Relaxed structures: Fm-3m Au(111) on Pnma PtSi(011)

15 cells of Au(111) on 3 of PtSi(011), with [01-1] along [11-1]; the film is strained by +4.2% and +2.1% in the plane and −4.1% along its normal. The learned potential PET-MAD placed the film on the substrate, for up to three pairs of terminations. DFT then relaxed up to 6 Å on each side of the interface, with the rest of the substrate held and the rest of the film rigid, and the same atoms of each slab alone.

The interface (Au75Pt48Si48), relaxed in r2SCAN+rVV10:
171
Lattice="5.6106 6.9418 0 -11.2212 6.9418 0 0 0 35.84" pbc="T T F"
Si -0.97 3.049 6.931
Si -7.446 6.523 6.935
Si -1.835 6.523 6.935
Si 3.776 6.523 6.935
Si -6.581 9.991 6.931
Si -0.97 9.991 6.931
Pt -5.614 5.12 7.747
Pt -0.003 5.12 7.747
Pt -8.42 8.592 7.744
Pt -2.809 8.592 7.744
Pt 2.801 8.592 7.744
Pt -5.614 12.062 7.747
Pt -0.045 1.035 7.982
Pt -2.765 4.506 7.978
Pt 2.845 4.506 7.978
Pt -5.656 7.977 7.982
Pt -0.045 7.977 7.982
Pt -2.765 11.448 7.978
Si -4.596 3.086 8.709
Si 1.015 3.086 8.709
Si -9.436 6.558 8.713
Si -3.825 6.558 8.713
Si 1.786 6.558 8.713
Si -4.596 10.027 8.709
Si -1.773 1.318 9.86
Si -6.643 4.788 9.863
Si -1.032 4.788 9.863
Si -7.383 8.26 9.86
Si -1.773 8.26 9.86
Si -6.643 11.73 9.863
Pt -2.805 3.368 10.73
Pt -5.612 6.839 10.733
Pt -0.002 6.839 10.733
Pt -8.416 10.31 10.73
Pt -2.805 10.31 10.73
Pt -5.612 13.781 10.733
Pt 0.022 2.785 10.994
Pt -8.439 6.256 10.992
Pt -2.829 6.256 10.992
Pt 2.782 6.256 10.992
Pt -5.589 9.727 10.994
Pt 0.022 9.727 10.994
Si -4.616 4.842 11.868
Si 0.995 4.842 11.868
Si -9.411 8.313 11.868
Si -3.8 8.313 11.868
Si 1.81 8.313 11.868
Si -4.616 11.784 11.868
Si -1.8 3.134 12.934
Si -6.615 6.599 12.937
Si -1.003 6.603 12.94
Si 4.593 6.605 12.932
Si -7.404 10.073 12.93
Si -1.788 10.074 12.937
Pt -0.017 1.728 13.777
Pt -2.775 5.194 13.8
Pt 2.823 5.183 13.795
Pt -5.622 8.659 13.78
Pt -0.03 8.653 13.827
Pt -2.778 12.126 13.804
Pt 2.787 8.079 14.049
Pt -5.59 11.545 14.033
Pt -5.593 4.602 14.053
Pt 0.017 4.607 14.061
Pt -8.413 8.092 14.059
Pt -2.809 8.088 14.063
Si -3.846 3.188 14.94
Si -10.174 6.666 14.884
Si -4.549 6.657 14.92
Si 1.757 3.185 14.961
Si 1.03 6.653 14.953
Si -3.845 10.123 14.96
Si -1.007 1.487 16.024
Si 3.808 4.909 16.047
Si -6.625 8.408 16.043
Si -7.41 4.917 16.069
Si -1.793 4.952 16.079
Si -0.996 8.389 16.107
Pt -5.574 3.511 16.849
Pt 0.032 3.51 16.837
Pt -8.455 7.003 16.788
Pt 2.781 7.018 16.791
Pt -5.564 10.46 16.803
Pt -2.834 6.998 16.856
Pt -5.608 6.364 17.005
Pt -5.62 13.309 16.966
Pt -2.796 2.926 17.055
Pt 0.017 6.355 17.088
Pt -8.43 9.84 17.077
Pt -2.803 9.862 17.103
Si 0.879 1.486 17.948
Si 1.983 5.009 17.938
Si -4.711 8.442 17.895
Si 1.034 8.427 17.939
Si -3.771 11.981 17.899
Si -3.79 4.989 17.971
Au -0.954 2.604 19.514
Au -8.026 6.225 19.64
Au -1.243 10.51 19.575
Au 2.773 7.247 19.7
Au -3.119 8.361 19.729
Au -7.496 11.453 19.663
Au -3.819 3.061 19.821
Au 0.534 5.021 19.817
Au -2.217 5.559 19.767
Au -5.216 5.893 19.824
Au -0.307 7.788 19.835
Au -6.229 8.663 19.782
Au -5.598 13.713 19.776
Au -9.024 9.003 19.869
Au -4.567 10.995 19.925
Au -1.279 0.992 22.032
Au 0.583 3.223 22.014
Au 2.416 5.568 22.026
Au -2.722 11.577 22.009
Au -2.32 3.738 22.058
Au -5.368 4.154 22.051
Au -0.583 6.068 22.113
Au -3.547 6.539 22.074
Au -6.568 6.947 22.065
Au -9.511 7.362 22.071
Au 1.396 8.341 22.077
Au -1.649 8.867 22.07
Au -4.633 9.254 22.102
Au -7.608 9.761 22.096
Au -5.861 12.09 22.103
Au 0.345 1.55 24.321
Au -2.648 2.013 24.321
Au 2.215 3.864 24.321
Au -0.778 4.327 24.321
Au -3.77 4.789 24.321
Au -6.762 5.252 24.321
Au 4.085 6.178 24.321
Au 1.093 6.64 24.321
Au -1.9 7.103 24.321
Au -4.892 7.566 24.321
Au -7.884 8.029 24.321
Au -0.029 9.417 24.321
Au -3.022 9.88 24.321
Au -6.014 10.343 24.321
Au -4.144 12.657 24.321
Au -1.025 2.623 26.591
Au -4.017 3.086 26.591
Au 0.845 4.937 26.591
Au -2.147 5.4 26.591
Au -5.139 5.863 26.591
Au -8.132 6.326 26.591
Au 2.716 7.251 26.591
Au -0.277 7.714 26.591
Au -3.269 8.177 26.591
Au -6.261 8.64 26.591
Au -9.254 9.102 26.591
Au -1.399 10.491 26.591
Au -4.391 10.954 26.591
Au -7.383 11.416 26.591
Au -5.513 13.73 26.591
Au -1.273 0.916 28.905
Au 0.598 3.23 28.905
Au -2.395 3.692 28.905
Au -5.387 4.155 28.905
Au 2.468 5.543 28.905
Au -0.524 6.006 28.905
Au -3.517 6.469 28.905
Au -6.509 6.932 28.905
Au -9.501 7.395 28.905
Au 1.346 8.32 28.905
Au -1.647 8.783 28.905
Au -4.639 9.246 28.905
Au -7.631 9.709 28.905
Au -2.769 11.56 28.905
Au -5.761 12.023 28.905

The strained slab of Fm-3m Au(111) alone (Au75), relaxed in r2SCAN+rVV10:
75
Lattice="5.6106 6.9418 0 -11.2212 6.9418 0 0 0 22.4" pbc="T T F"
Au -1.009 2.682 6.657
Au -4 3.139 6.657
Au 0.864 4.991 6.657
Au -2.133 5.457 6.658
Au -5.122 5.917 6.657
Au -8.112 6.382 6.657
Au 2.736 7.305 6.658
Au -0.257 7.768 6.658
Au -3.252 8.232 6.658
Au -6.243 8.695 6.657
Au -9.237 9.158 6.658
Au -1.382 10.546 6.658
Au -4.374 11.009 6.658
Au -7.365 11.472 6.658
Au -5.493 13.785 6.658
Au -1.252 0.958 8.94
Au 0.616 3.271 8.941
Au -2.377 3.733 8.941
Au -5.368 4.196 8.941
Au 2.487 5.585 8.941
Au -0.506 6.047 8.94
Au -3.498 6.511 8.941
Au -6.49 6.973 8.941
Au -9.481 7.436 8.941
Au 1.365 8.361 8.941
Au -1.628 8.824 8.94
Au -4.62 9.288 8.941
Au -7.612 9.75 8.94
Au -2.749 11.601 8.941
Au -5.742 12.064 8.941
Au 0.364 1.549 11.198
Au -2.629 2.012 11.198
Au 2.234 3.863 11.198
Au -0.758 4.326 11.198
Au -3.751 4.789 11.198
Au -6.743 5.251 11.198
Au 4.104 6.177 11.198
Au 1.112 6.64 11.198
Au -1.881 7.103 11.198
Au -4.873 7.565 11.198
Au -7.865 8.028 11.198
Au -0.01 9.416 11.198
Au -3.003 9.879 11.198
Au -5.995 10.342 11.198
Au -4.125 12.656 11.198
Au -1.006 2.623 13.468
Au -3.998 3.086 13.468
Au 0.865 4.937 13.468
Au -2.128 5.399 13.468
Au -5.12 5.862 13.468
Au -8.113 6.325 13.468
Au 2.735 7.251 13.468
Au -0.258 7.714 13.468
Au -3.25 8.176 13.468
Au -6.242 8.639 13.468
Au -9.235 9.102 13.468
Au -1.38 10.49 13.468
Au -4.372 10.953 13.468
Au -7.364 11.416 13.468
Au -5.494 13.73 13.468
Au -1.254 0.915 15.782
Au 0.617 3.229 15.782
Au -2.376 3.692 15.782
Au -5.368 4.154 15.782
Au 2.487 5.543 15.782
Au -0.505 6.006 15.782
Au -3.498 6.468 15.782
Au -6.49 6.931 15.782
Au -9.482 7.394 15.782
Au 1.365 8.319 15.782
Au -1.627 8.782 15.782
Au -4.62 9.245 15.782
Au -7.612 9.708 15.782
Au -2.75 11.559 15.782
Au -5.742 12.022 15.782
